Relaxed structures: Pm-3m ZrRh3(100) on P63/mmc NiSb(10-10)

4 cells of ZrRh3(100) on 3 of NiSb(10-10), with [010] along [1-210]; the film is strained by −0.2% and −2.4% in the plane and +1.4% along its normal. The learned potential PET-MAD placed the film on the substrate, for up to three pairs of terminations. DFT then relaxed up to 6 Å on each side of the interface, with the rest of the substrate held and the rest of the film rigid, and the same atoms of each slab alone.

The interface (24 Ni, 36 Rh, 24 Sb and 12 Zr atoms), relaxed in r2SCAN+rVV10:
96
Lattice="3.9148 0 0 0 15.3045 0 0 0 38.4" pbc="T T F"
Sb 0.001 1.274 7.233
Sb 0.001 6.376 7.233
Sb 0.001 11.477 7.233
Ni 1.956 0.03 8.393
Ni 1.958 2.518 8.392
Ni 1.956 5.131 8.393
Ni 1.958 7.62 8.392
Ni 1.956 10.233 8.393
Ni 1.958 12.722 8.392
Sb 3.914 3.825 9.317
Sb 3.914 8.927 9.317
Sb 3.914 14.028 9.317
Sb 1.957 1.275 10.593
Sb 1.957 6.377 10.593
Sb 1.957 11.478 10.593
Ni 0.001 2.559 11.667
Ni 3.914 5.094 11.666
Ni 0.001 7.66 11.667
Ni 3.914 10.195 11.666
Ni 0.001 12.762 11.667
Ni 3.914 15.297 11.666
Sb 1.957 3.826 12.787
Sb 1.957 8.928 12.787
Sb 1.957 14.029 12.787
Sb 0 1.275 13.917
Sb 0 6.377 13.917
Sb 0 11.478 13.917
Ni 1.957 0.002 14.937
Ni 1.958 12.754 14.936
Ni 1.958 5.132 15.038
Ni 1.958 7.622 15.038
Ni 1.958 2.648 15.08
Ni 1.957 10.107 15.081
Sb 0 14.031 16.087
Sb 0 4.171 16.404
Sb 0 8.587 16.403
Sb 1.958 1.183 17.128
Sb 1.958 11.575 17.128
Ni 0 2.405 18.163
Ni 0 10.353 18.162
Ni 0 12.81 18.324
Ni 0 15.253 18.323
Ni 0 4.625 19.246
Sb 1.958 6.381 19.276
Ni 0 8.136 19.25
Sb 1.958 14.033 19.532
Sb 1.958 2.706 19.683
Sb 1.958 10.058 19.683
Rh 0 6.381 21.217
Rh 1.958 0.665 21.348
Rh 1.958 12.099 21.349
Rh 0 14.034 21.309
Rh 0 2.594 21.386
Rh 1.958 4.589 21.355
Rh 1.958 8.175 21.354
Rh 0 10.171 21.387
Zr 0 0.63 23.25
Rh 1.958 2.563 23.334
Zr 0 4.465 23.319
Zr 0.001 8.299 23.319
Rh 1.958 10.201 23.334
Zr 0 12.134 23.25
Rh 1.958 14.035 23.321
Rh 1.958 6.382 23.353
Rh 1.958 0.639 25.282
Rh 0.001 2.555 25.29
Rh 1.958 4.461 25.306
Rh 0.001 6.382 25.291
Rh 1.958 8.303 25.305
Rh 0.001 10.209 25.29
Rh 1.958 12.125 25.282
Rh 0.001 14.035 25.285
Zr 3.914 0.643 27.258
Rh 1.958 2.556 27.276
Zr 3.914 4.469 27.258
Rh 1.958 6.382 27.276
Zr 3.914 8.295 27.258
Rh 1.958 10.208 27.276
Zr 3.914 12.122 27.258
Rh 1.958 14.034 27.276
Rh 1.958 0.642 29.267
Rh 0.001 2.555 29.263
Rh 1.958 4.468 29.267
Rh 0.001 6.381 29.263
Rh 1.958 8.294 29.267
Rh 0.001 10.207 29.263
Rh 1.958 12.12 29.267
Rh 0.001 14.034 29.263
Zr 0.003 0.642 31.148
Zr 0.003 4.468 31.148
Zr 0.003 8.294 31.148
Zr 0.003 12.12 31.148
Rh 1.959 2.555 31.214
Rh 1.959 6.381 31.214
Rh 1.959 10.207 31.214
Rh 1.959 14.034 31.214

The strained slab of Pm-3m ZrRh3(100) alone (36 Rh and 12 Zr atoms), relaxed in r2SCAN+rVV10:
48
Lattice="3.9148 0 0 0 15.3045 0 0 0 23.04" pbc="T T F"
Rh 1.959 0.647 6.595
Rh 0.002 2.56 6.592
Rh 1.959 4.473 6.595
Rh 0.002 6.386 6.592
Rh 1.959 8.299 6.595
Rh 0.002 10.212 6.592
Rh 1.959 12.125 6.595
Rh 0.002 14.039 6.592
Zr 0.002 0.647 8.485
Rh 1.959 2.56 8.527
Zr 0.002 4.473 8.485
Rh 1.959 6.386 8.527
Zr 0.002 8.3 8.485
Rh 1.959 10.213 8.527
Zr 0.002 12.126 8.485
Rh 1.959 14.039 8.527
Rh 1.959 0.647 10.469
Rh 0.002 2.56 10.484
Rh 1.959 4.473 10.469
Rh 0.002 6.386 10.484
Rh 1.959 8.299 10.469
Rh 0.002 10.213 10.484
Rh 1.959 12.126 10.469
Rh 0.002 14.039 10.484
Zr 0.001 0.648 12.451
Rh 1.96 2.56 12.469
Zr 0.001 4.474 12.451
Rh 1.96 6.386 12.469
Zr 0.001 8.3 12.451
Rh 1.96 10.213 12.469
Zr 0.001 12.126 12.451
Rh 1.96 14.039 12.469
Rh 1.96 0.646 14.461
Rh 0.002 2.56 14.456
Rh 1.96 4.473 14.461
Rh 0.002 6.386 14.456
Rh 1.96 8.299 14.461
Rh 0.002 10.212 14.456
Rh 1.96 12.125 14.461
Rh 0.002 14.038 14.456
Zr 0.004 0.646 16.342
Zr 0.004 4.472 16.342
Zr 0.004 8.299 16.342
Zr 0.004 12.125 16.342
Rh 1.96 2.56 16.407
Rh 1.96 6.386 16.407
Rh 1.96 10.212 16.407
Rh 1.96 14.038 16.407

The interface (24 Ni, 36 Rh, 24 Sb and 12 Zr atoms), relaxed in r2SCAN+rVV10:
96
Lattice="3.9148 0 0 0 15.3045 0 0 0 38.4" pbc="T T F"
Sb 0.001 1.274 7.207
Sb 0.001 6.376 7.207
Sb 0.001 11.477 7.207
Ni 1.956 0.03 8.368
Ni 1.958 2.518 8.366
Ni 1.956 5.131 8.368
Ni 1.958 7.62 8.366
Ni 1.956 10.233 8.368
Ni 1.958 12.722 8.366
Sb 3.914 3.825 9.291
Sb 3.914 8.927 9.291
Sb 3.914 14.028 9.291
Sb 1.957 1.275 10.567
Sb 1.957 6.377 10.567
Sb 1.957 11.478 10.567
Ni 0.001 2.559 11.641
Ni 3.914 5.094 11.64
Ni 0.001 7.66 11.641
Ni 3.914 10.195 11.64
Ni 0.001 12.762 11.641
Ni 3.914 15.297 11.64
Sb 1.957 3.826 12.761
Sb 1.957 8.928 12.761
Sb 1.957 14.029 12.761
Sb 0 1.275 13.891
Sb 0 6.377 13.891
Sb 0 11.478 13.891
Ni 1.958 5.092 14.942
Ni 1.958 7.66 14.943
Ni 1.958 0 15.039
Ni 1.958 12.752 15.04
Ni 1.958 2.533 15.084
Ni 1.958 10.219 15.083
Sb 0.001 3.815 16.084
Sb 0.001 8.938 16.084
Sb 0 14.028 16.085
Sb 1.96 6.375 17.147
Sb 1.96 1.429 17.466
Sb 1.96 11.322 17.466
Ni 0.003 5.109 18.217
Ni 0.003 7.641 18.215
Ni 0.002 0.035 18.264
Ni 0.002 12.715 18.264
Ni 0.004 2.439 19.105
Ni 0.003 10.309 19.102
Sb 1.96 14.027 19.241
Sb 1.961 4.167 19.392
Sb 1.961 8.581 19.392
Zr 0.004 0.612 21.298
Rh 1.962 6.372 21.264
Zr 0.004 12.132 21.297
Rh 1.962 2.471 21.352
Rh 1.962 10.274 21.352
Zr 0.004 4.441 21.574
Zr 0.004 8.301 21.573
Rh 1.962 14.024 21.686
Rh 0.005 2.494 23.335
Rh 0.005 10.249 23.334
Rh 1.962 0.664 23.393
Rh 1.962 4.452 23.379
Rh 0.005 6.372 23.38
Rh 1.962 8.292 23.378
Rh 1.962 12.079 23.394
Rh 0.005 14.024 23.429
Zr 0.005 0.644 25.379
Rh 1.962 2.548 25.393
Zr 0.005 4.45 25.365
Rh 1.962 6.372 25.38
Zr 0.005 8.293 25.365
Rh 1.962 10.195 25.393
Zr 0.005 12.099 25.379
Rh 1.962 14.024 25.415
Rh 1.962 0.632 27.361
Rh 0.005 2.546 27.355
Rh 1.962 4.458 27.361
Rh 0.005 6.372 27.355
Rh 1.962 8.284 27.361
Rh 0.005 10.198 27.355
Rh 1.962 12.11 27.361
Rh 0.005 14.025 27.355
Zr 0.005 0.634 29.33
Rh 1.962 2.546 29.348
Zr 0.005 4.46 29.33
Rh 1.962 6.372 29.348
Zr 0.005 8.287 29.33
Rh 1.962 10.199 29.348
Zr 0.005 12.113 29.33
Rh 1.962 14.025 29.348
Rh 1.964 0.629 31.216
Rh 0.007 2.547 31.209
Rh 1.964 4.455 31.216
Rh 0.007 6.373 31.209
Rh 1.964 8.281 31.216
Rh 0.007 10.199 31.209
Rh 1.964 12.107 31.216
Rh 0.007 14.025 31.209

The strained slab of Pm-3m ZrRh3(100) alone (36 Rh and 12 Zr atoms), relaxed in r2SCAN+rVV10:
48
Lattice="3.9148 0 0 0 15.3045 0 0 0 23.04" pbc="T T F"
Rh 1.965 2.543 6.63
Rh 1.965 6.369 6.63
Rh 1.965 10.195 6.63
Rh 1.965 14.021 6.63
Zr 0.007 0.629 6.698
Zr 0.007 4.455 6.698
Zr 0.007 8.282 6.698
Zr 0.007 12.108 6.698
Rh 1.965 0.63 8.581
Rh 0.007 2.543 8.573
Rh 1.964 4.456 8.581
Rh 0.007 6.369 8.573
Rh 1.965 8.282 8.581
Rh 0.007 10.195 8.573
Rh 1.965 12.108 8.581
Rh 0.007 14.021 8.573
Zr 0.007 0.63 10.54
Zr 0.007 4.456 10.54
Zr 0.007 8.282 10.54
Zr 0.007 12.108 10.54
Rh 1.964 2.542 10.592
Rh 1.964 6.369 10.592
Rh 1.964 10.195 10.592
Rh 1.964 14.021 10.592
Rh 0.007 2.543 12.545
Rh 0.007 6.369 12.545
Rh 0.007 10.196 12.545
Rh 0.007 14.022 12.545
Rh 1.964 0.629 12.551
Rh 1.964 4.455 12.551
Rh 1.964 8.281 12.551
Rh 1.964 12.108 12.551
Zr 0.007 0.632 14.52
Rh 1.964 2.543 14.538
Zr 0.007 4.458 14.52
Rh 1.964 6.37 14.538
Zr 0.007 8.284 14.52
Rh 1.964 10.196 14.538
Zr 0.007 12.11 14.52
Rh 1.964 14.022 14.538
Rh 1.966 0.626 16.406
Rh 0.009 2.544 16.399
Rh 1.966 4.452 16.406
Rh 0.009 6.37 16.399
Rh 1.966 8.278 16.406
Rh 0.009 10.196 16.399
Rh 1.966 12.105 16.406
Rh 0.009 14.022 16.399
